Relaxed structures: Fm-3m Al(110) on I4mm Pb2ZrTiO6(110) [perovskite (100)]

6 cells of Al(110) on 2 of Pb2ZrTiO6(110), with [001] along [1-10]; the film is strained by +1.0% and −1.8% in the plane and +0.4% along its normal. The learned potential PET-MAD placed the film on the substrate, for up to three pairs of terminations. DFT then relaxed up to 6 Å on each side of the interface, with the rest of the substrate held and the rest of the film rigid, and the same atoms of each slab alone.

The interface (Al54O60Pb20Ti10Zr10), relaxed in r2SCAN+rVV10:
154
Lattice="5.5953 5.7694 0 -5.9489 5.7694 0 0 0 44.8" pbc="T T F"
O 0.216 2.483 6.74
O -2.659 5.479 6.748
O 3.113 5.479 6.748
O 0.039 8.253 6.74
O -2.594 2.519 6.827
Zr -4.258 4.131 6.824
Zr 1.514 4.131 6.824
O 0.097 5.491 6.805
O -2.771 8.288 6.827
O -0.08 11.26 6.805
Ti -1.272 1.241 6.924
Ti -1.449 7.011 6.924
Pb -1.467 4.229 8.592
Pb -4.43 7.129 8.617
Pb 1.342 7.129 8.617
Pb -1.644 9.998 8.592
O -1.112 1.079 8.719
O -1.289 6.848 8.719
O 1.671 3.965 8.771
O 1.494 9.734 8.771
O 0.354 2.541 10.789
Ti 1.515 4.126 10.792
O -2.693 5.32 10.785
O 3.079 5.32 10.785
O -5.551 5.396 10.775
O 0.221 5.396 10.775
Zr -1.466 7.015 10.8
Zr 4.306 7.015 10.8
O 0.177 8.31 10.789
O -2.873 8.36 10.752
O 2.899 8.36 10.752
Ti 1.338 9.896 10.792
O -4.056 3.934 12.716
O 1.716 3.933 12.716
O -1.081 1.049 12.834
Pb -1.526 4.279 12.775
O -1.258 6.818 12.834
Pb -4.501 7.164 12.775
Pb 1.271 7.164 12.775
Pb -1.703 10.049 12.775
Ti -1.277 1.239 14.785
O 0.276 2.449 14.785
O -2.594 2.515 14.785
Zr -4.265 4.136 14.785
Zr 1.508 4.136 14.785
O -2.616 5.418 14.785
O 3.156 5.418 14.785
O -5.667 5.496 14.785
O 0.105 5.496 14.785
Ti -1.454 7.008 14.785
O 0.1 8.218 14.785
O -2.77 8.285 14.785
O -1.081 1.049 16.735
O -1.258 6.818 16.735
Pb -1.526 4.279 16.794
Pb -4.501 7.164 16.794
Pb 1.271 7.164 16.794
Pb -1.703 10.049 16.794
O -4.056 3.934 16.853
O 1.716 3.933 16.853
Zr -1.29 1.251 18.803
O 0.358 2.534 18.803
O -2.692 2.611 18.803
Ti -4.252 4.124 18.803
Ti 1.52 4.124 18.803
O -2.698 5.334 18.803
O 3.074 5.334 18.803
O -5.568 5.4 18.803
O 0.204 5.4 18.803
Zr -1.467 7.021 18.803
O 0.182 8.303 18.803
O -2.869 8.38 18.803
Pb 1.315 7.166 20.732
O 1.548 9.643 20.741
O 1.639 3.981 20.761
Pb -1.489 4.284 20.79
Pb -4.474 7.187 20.8
Pb -1.629 10.091 20.825
O -1.186 6.76 20.858
O 4.467 6.856 20.874
O -2.767 8.29 22.645
O -2.67 5.462 22.738
O -0.065 11.182 22.663
Ti -1.263 1.257 22.827
O 0.284 2.445 22.775
Zr 1.528 4.155 22.829
O 3.146 5.442 22.781
Ti -1.413 7.018 22.788
O 0.05 8.232 22.803
Zr 1.422 9.812 22.831
O -2.555 2.536 22.889
O 0.027 5.439 23.004
Pb -4.286 6.972 24.465
Pb -1.443 9.934 24.487
O 4.658 6.667 24.786
O -1.649 6.964 24.807
O 1.875 3.75 24.875
O -4.352 4.3 24.911
Pb -1.299 4.433 24.881
Pb 1.518 7.026 25.259
Al -0.74 0.792 26.574
Al 2.101 3.602 26.641
Al -1.742 7.344 26.568
Al -4.555 4.5 26.667
Al -2.572 2.672 27.197
Al 0.172 5.454 27.212
Al -1.405 9.832 27.936
Al -4.205 6.939 27.986
Al -0.158 3.021 28.247
Al -2.275 5.102 28.234
Al 2.626 5.939 28.227
Al 0.53 7.957 28.214
Al -0.601 0.651 29.636
Al 2.204 3.552 29.648
Al -1.832 7.469 29.634
Al -4.633 4.568 29.65
Al -2.621 2.605 29.805
Al 0.184 5.51 29.812
Al -0.201 3.076 31.062
Al -2.23 5.042 31.053
Al 2.591 5.959 31.066
Al -4.191 6.946 31.057
Al 0.573 7.924 31.055
Al -1.392 9.834 31.052
Al -0.634 0.694 32.579
Al -2.617 2.617 32.579
Al 2.164 3.578 32.579
Al -4.6 4.54 32.579
Al 0.181 5.501 32.579
Al -1.802 7.425 32.579
Al -0.225 3.095 34.024
Al -2.208 5.019 34.024
Al 2.572 5.98 34.024
Al -4.191 6.942 34.024
Al 0.589 7.903 34.024
Al -1.394 9.826 34.024
Al -0.631 0.69 35.395
Al -2.614 2.614 35.395
Al 2.167 3.575 35.395
Al -4.597 4.537 35.395
Al 0.184 5.498 35.395
Al -1.799 7.421 35.395
Al -0.223 3.093 36.872
Al -2.206 5.016 36.872
Al 2.574 5.978 36.872
Al -4.189 6.939 36.872
Al 0.591 7.901 36.872
Al -1.392 9.824 36.872
Al -0.626 0.69 38.196
Al -2.609 2.613 38.196
Al 2.171 3.574 38.196
Al -4.592 4.536 38.196
Al 0.188 5.497 38.196
Al -1.795 7.421 38.196

The strained slab of Fm-3m Al(110) alone (Al54), relaxed in r2SCAN+rVV10:
54
Lattice="5.5953 5.7694 0 -5.9489 5.7694 0 0 0 25.6" pbc="T T F"
Al -0.623 0.71 7.079
Al -2.606 2.633 7.079
Al 2.174 3.594 7.079
Al -4.589 4.556 7.079
Al 0.192 5.518 7.079
Al -1.792 7.441 7.079
Al -0.216 3.114 8.419
Al -2.199 5.037 8.419
Al 2.582 5.999 8.419
Al -4.182 6.96 8.419
Al 0.599 7.922 8.419
Al -1.384 9.845 8.419
Al -0.624 0.711 9.913
Al -2.607 2.634 9.913
Al 2.173 3.595 9.913
Al -4.59 4.557 9.913
Al 0.19 5.519 9.913
Al -1.793 7.442 9.913
Al -0.218 3.115 11.259
Al -2.2 5.038 11.259
Al 2.58 6 11.259
Al -4.183 6.962 11.259
Al 0.597 7.923 11.259
Al -1.386 9.846 11.259
Al -0.626 0.713 12.79
Al -2.61 2.636 12.79
Al 2.171 3.597 12.79
Al -4.592 4.559 12.79
Al 0.188 5.52 12.79
Al -1.795 7.444 12.79
Al -0.218 3.115 14.235
Al -2.201 5.038 14.235
Al 2.579 5.999 14.235
Al -4.184 6.961 14.235
Al 0.596 7.922 14.235
Al -1.387 9.845 14.235
Al -0.624 0.709 15.607
Al -2.607 2.633 15.607
Al 2.174 3.594 15.607
Al -4.589 4.556 15.607
Al 0.191 5.517 15.607
Al -1.792 7.44 15.607
Al -0.216 3.112 17.084
Al -2.199 5.035 17.084
Al 2.581 5.997 17.084
Al -4.182 6.958 17.084
Al 0.598 7.92 17.084
Al -1.385 9.843 17.084
Al -0.619 0.709 18.407
Al -2.602 2.632 18.407
Al 2.178 3.593 18.407
Al -4.585 4.555 18.407
Al 0.195 5.516 18.407
Al -1.788 7.44 18.407

The interface (Al54O60Pb20Ti10Zr10), relaxed in r2SCAN+rVV10:
154
Lattice="5.5953 5.7694 0 -5.9489 5.7694 0 0 0 44.8" pbc="T T F"
Pb 1.296 1.428 6.806
O -0.97 1.566 6.777
Pb 1.119 7.197 6.806
O -1.147 7.335 6.777
O 1.721 3.697 6.907
Pb -1.673 3.857 6.875
O 1.544 9.467 6.907
Pb -1.85 9.627 6.875
Ti 1.474 4.089 8.727
O -0.025 5.158 8.666
O -2.957 5.531 8.696
O 2.815 5.531 8.696
Ti 1.297 9.858 8.727
O -0.202 10.928 8.666
O -2.338 2.858 8.829
Zr -1.452 6.897 8.772
Zr 4.32 6.897 8.772
O -2.515 8.628 8.829
O 0.628 2.261 8.871
O 0.452 8.03 8.871
O -4.029 3.914 10.739
O 1.743 3.914 10.739
Pb -1.588 4.095 10.832
Pb -1.765 9.864 10.832
O -1.052 1.11 10.86
O -1.228 6.88 10.86
Pb -4.515 7.101 10.888
Pb 1.257 7.101 10.888
Ti -1.277 1.239 12.817
O 0.276 2.449 12.817
O -2.594 2.515 12.817
Zr -4.265 4.136 12.817
Zr 1.508 4.136 12.817
O -2.616 5.418 12.817
O 3.156 5.418 12.817
O -5.667 5.496 12.817
O 0.105 5.496 12.817
Ti -1.454 7.008 12.817
O 0.1 8.218 12.817
O -2.77 8.285 12.817
O -1.081 1.049 14.768
Pb -1.526 4.279 14.827
O -1.258 6.818 14.768
Pb -4.501 7.164 14.827
Pb 1.271 7.164 14.827
Pb -1.703 10.049 14.827
O -4.056 3.934 14.885
O 1.716 3.933 14.885
Zr -1.29 1.251 16.836
O 0.358 2.534 16.836
O -2.692 2.611 16.836
Ti -4.252 4.124 16.836
Ti 1.52 4.124 16.836
O -2.698 5.334 16.836
O 3.074 5.334 16.836
O -5.568 5.4 16.836
O 0.204 5.4 16.836
Zr -1.467 7.021 16.836
O 0.182 8.303 16.836
O -2.869 8.38 16.836
O -4.056 3.934 18.786
O 1.716 3.933 18.786
Pb -1.526 4.279 18.845
Pb -4.501 7.164 18.845
Pb 1.271 7.164 18.845
Pb -1.703 10.049 18.845
O -1.081 1.049 18.904
O -1.258 6.818 18.904
O 0.296 2.418 20.825
O -2.598 2.544 20.803
Zr 1.532 4.107 20.838
O 0.08 5.454 20.803
O 0.113 8.21 20.808
Ti -1.281 1.27 20.862
Zr -4.189 4.092 20.874
O 3.138 5.443 20.855
O -2.685 5.5 20.885
Ti -1.448 7.013 20.873
O -2.737 8.331 20.908
O -0.084 11.219 21.014
Pb 1.375 7.062 22.724
Pb -1.469 10.065 22.71
O -1.183 1.193 22.847
Pb -1.232 4.238 22.847
O 1.369 4.094 22.932
Pb -4.521 6.892 22.861
O -1.144 6.857 22.865
O 1.372 9.57 22.959
O -2.844 8.414 24.515
O -0.088 11.163 24.54
Ti 1.754 3.85 24.726
O -2.352 3.021 24.886
Zr 4.321 6.983 24.945
Zr -1.325 7.062 24.948
O 0.699 7.772 24.932
Ti 1.193 9.798 24.903
O 0.441 2.445 25.005
O -0.45 5.102 24.976
O 2.878 5.415 24.959
O -3.012 5.543 25.297
Al -1.658 4.25 26.047
Al 1.129 7.408 26.717
Al 0.443 2.483 26.899
Al 2.957 5.391 26.878
Al -3.625 6.294 26.897
Al -0.916 9.358 26.933
Al -2.052 2.075 28.043
Al -0.123 0.144 28.133
Al -4.036 3.927 28.108
Al 0.645 4.946 28.101
Al -1.24 6.857 28.095
Al 2.717 3 28.195
Al -1.682 4.444 29.584
Al 1.136 7.344 29.644
Al 0.291 2.544 29.672
Al 3.077 5.449 29.663
Al -3.648 6.37 29.678
Al -0.853 9.275 29.668
Al -0.099 0.13 31.024
Al -2.081 2.052 31.043
Al 2.699 3.029 31.044
Al -4.065 3.981 31.021
Al 0.711 4.941 31.041
Al -1.263 6.859 31.015
Al 0.304 2.542 32.532
Al -1.679 4.465 32.532
Al 3.102 5.426 32.532
Al -3.662 6.388 32.532
Al 1.119 7.35 32.532
Al -0.864 9.273 32.532
Al -0.102 0.136 33.977
Al -2.085 2.059 33.977
Al 2.695 3.02 33.977
Al -4.068 3.982 33.977
Al 0.712 4.944 33.977
Al -1.271 6.867 33.977
Al 0.307 2.538 35.348
Al -1.676 4.462 35.348
Al 3.105 5.423 35.348
Al -3.659 6.385 35.348
Al 1.122 7.346 35.348
Al -0.861 9.269 35.348
Al -0.1 0.134 36.825
Al -2.083 2.057 36.825
Al 2.697 3.018 36.825
Al -4.066 3.98 36.825
Al 0.714 4.941 36.825
Al -1.269 6.864 36.825
Al 0.311 2.538 38.149
Al -1.672 4.461 38.149
Al 3.109 5.423 38.149
Al -3.655 6.384 38.149
Al 1.126 7.346 38.149
Al -0.857 9.269 38.149
